Relaxed structures: Fm-3m Ag(100) on Pnma IrSi(011)

10 cells of Ag(100) on 2 of IrSi(011), with [011] along [100]; the film is strained by −2.5% and −4.2% in the plane and +4.4% along its normal. The learned potential PET-MAD placed the film on the substrate, for up to three pairs of terminations. DFT then relaxed up to 6 Å on each side of the interface, with the rest of the substrate held and the rest of the film rigid, and the same atoms of each slab alone.

The interface (Ag60Ir32Si32), relaxed in r2SCAN+rVV10:
124
Lattice="5.5291 0 0 0 14.0756 0 0 0 35.84" pbc="T T F"
Si 1.788 1.014 6.599
Si 0.975 4.537 6.603
Si 1.788 8.051 6.599
Si 0.975 11.574 6.603
Ir 2.784 3.061 7.229
Ir 5.508 6.583 7.232
Ir 2.784 10.098 7.229
Ir 5.508 13.62 7.232
Ir 0.074 2.496 7.444
Ir 0.074 9.534 7.444
Ir 2.689 6.018 7.454
Ir 2.689 13.055 7.454
Si 3.812 1.033 8.103
Si 4.481 4.549 8.108
Si 3.812 8.07 8.103
Si 4.481 11.587 8.108
Si 1.733 2.49 9.25
Si 1.733 9.528 9.25
Si 1.025 6.008 9.255
Si 1.025 13.046 9.255
Ir 0.002 0.98 10.05
Ir 2.757 4.497 10.049
Ir 0.002 8.018 10.05
Ir 2.757 11.535 10.049
Ir 2.779 0.499 10.233
Ir 5.511 4.019 10.239
Ir 2.779 7.537 10.233
Ir 5.511 11.057 10.239
Si 3.754 2.514 11.059
Si 4.536 6.035 11.059
Si 3.754 9.552 11.059
Si 4.536 13.073 11.059
Si 1.011 0.452 12.115
Si 1.755 3.952 12.13
Si 1.019 7.453 12.119
Si 1.746 10.987 12.108
Ir 5.512 2.478 12.948
Ir 5.5 9.503 12.904
Ir 2.789 13.037 12.899
Ir 2.784 5.984 12.956
Ir 2.731 9 13.128
Ir 0.032 12.525 13.125
Ir 2.745 1.977 13.164
Ir 0.019 5.476 13.176
Si 3.789 11.037 13.844
Si 4.497 0.473 13.879
Si 4.508 7.512 13.887
Si 3.8 3.973 13.956
Si 1.007 8.873 15.025
Si 1.751 12.396 15.015
Si 1.029 1.869 15.068
Si 1.712 5.364 15.074
Ir 2.822 7.424 15.647
Ir 5.463 10.922 15.615
Ir 2.807 0.366 15.704
Ir 5.479 3.887 15.84
Ir 2.713 10.355 15.816
Ir 0.039 13.857 15.85
Ir 0.039 6.879 15.912
Ir 2.716 3.373 15.981
Si 4.52 1.819 16.587
Si 3.747 5.452 16.593
Si 4.502 8.953 16.623
Si 3.781 12.379 16.634
Ag 2.102 13.463 18.304
Ag 0.06 10.93 18.435
Ag 5.43 5.25 18.512
Ag 2.87 7.754 18.468
Ag 2.959 2.068 18.617
Ag 0.265 2.511 18.603
Ag 0.155 8.034 18.613
Ag 2.798 10.686 18.591
Ag 4.938 13.81 18.601
Ag 2.591 4.863 18.68
Ag 1.308 0.858 20.692
Ag 1.385 6.525 20.704
Ag 4.142 6.525 20.714
Ag 1.448 9.356 20.699
Ag 4.209 9.35 20.675
Ag 1.261 12.155 20.685
Ag 4.022 12.176 20.697
Ag 1.396 3.682 20.848
Ag 4.175 3.719 20.751
Ag 4.076 0.934 20.884
Ag 2.74 2.309 22.927
Ag 5.513 2.307 22.923
Ag 2.759 5.141 22.895
Ag 5.518 5.141 22.886
Ag 0.01 7.946 22.858
Ag 2.777 7.947 22.859
Ag 5.504 10.747 22.859
Ag 2.742 10.751 22.861
Ag 5.466 13.547 22.884
Ag 2.687 13.552 22.88
Ag 1.359 0.901 25.027
Ag 4.124 0.901 25.027
Ag 1.359 3.716 25.027
Ag 4.124 3.716 25.027
Ag 1.359 6.531 25.027
Ag 4.124 6.531 25.027
Ag 1.359 9.346 25.027
Ag 4.124 9.346 25.027
Ag 1.359 12.161 25.027
Ag 4.124 12.161 25.027
Ag 2.735 2.305 27.163
Ag 5.499 2.305 27.163
Ag 2.735 5.121 27.163
Ag 5.499 5.121 27.163
Ag 2.735 7.936 27.163
Ag 5.499 7.936 27.163
Ag 2.735 10.751 27.163
Ag 5.499 10.751 27.163
Ag 2.735 13.566 27.163
Ag 5.499 13.566 27.163
Ag 1.352 0.899 29.27
Ag 4.116 0.899 29.27
Ag 1.352 3.714 29.27
Ag 4.116 3.714 29.27
Ag 1.352 6.529 29.27
Ag 4.116 6.529 29.27
Ag 1.352 9.345 29.27
Ag 4.116 9.345 29.27
Ag 1.352 12.16 29.27
Ag 4.116 12.16 29.27

The strained slab of Fm-3m Ag(100) alone (Ag60), relaxed in r2SCAN+rVV10:
60
Lattice="5.5291 0 0 0 14.0756 0 0 0 24" pbc="T T F"
Ag 2.732 2.318 6.691
Ag 5.497 2.318 6.691
Ag 2.732 5.133 6.691
Ag 5.497 5.133 6.691
Ag 2.732 7.949 6.691
Ag 5.497 7.949 6.691
Ag 2.732 10.764 6.691
Ag 5.497 10.764 6.691
Ag 2.732 13.579 6.691
Ag 5.497 13.579 6.691
Ag 1.351 0.91 8.8
Ag 4.115 0.91 8.8
Ag 1.351 3.725 8.8
Ag 4.115 3.725 8.8
Ag 1.351 6.54 8.8
Ag 4.115 6.54 8.8
Ag 1.351 9.355 8.8
Ag 4.115 9.355 8.8
Ag 1.351 12.171 8.8
Ag 4.115 12.171 8.8
Ag 2.734 2.318 10.934
Ag 5.498 2.318 10.934
Ag 2.734 5.133 10.934
Ag 5.498 5.133 10.934
Ag 2.734 7.948 10.934
Ag 5.498 7.948 10.934
Ag 2.734 10.764 10.934
Ag 5.498 10.764 10.934
Ag 2.734 13.579 10.934
Ag 5.498 13.579 10.934
Ag 1.355 0.911 13.066
Ag 4.12 0.911 13.066
Ag 1.355 3.726 13.066
Ag 4.12 3.726 13.066
Ag 1.355 6.541 13.066
Ag 4.12 6.541 13.066
Ag 1.355 9.356 13.066
Ag 4.12 9.356 13.066
Ag 1.355 12.171 13.066
Ag 4.12 12.171 13.066
Ag 2.73 2.316 15.201
Ag 5.495 2.316 15.201
Ag 2.73 5.131 15.201
Ag 5.495 5.131 15.201
Ag 2.73 7.946 15.201
Ag 5.495 7.946 15.201
Ag 2.73 10.761 15.201
Ag 5.495 10.761 15.201
Ag 2.73 13.576 15.201
Ag 5.495 13.576 15.201
Ag 1.347 0.909 17.308
Ag 4.112 0.909 17.308
Ag 1.347 3.725 17.308
Ag 4.112 3.725 17.308
Ag 1.347 6.54 17.308
Ag 4.112 6.54 17.308
Ag 1.347 9.355 17.308
Ag 4.112 9.355 17.308
Ag 1.347 12.17 17.308
Ag 4.112 12.17 17.308
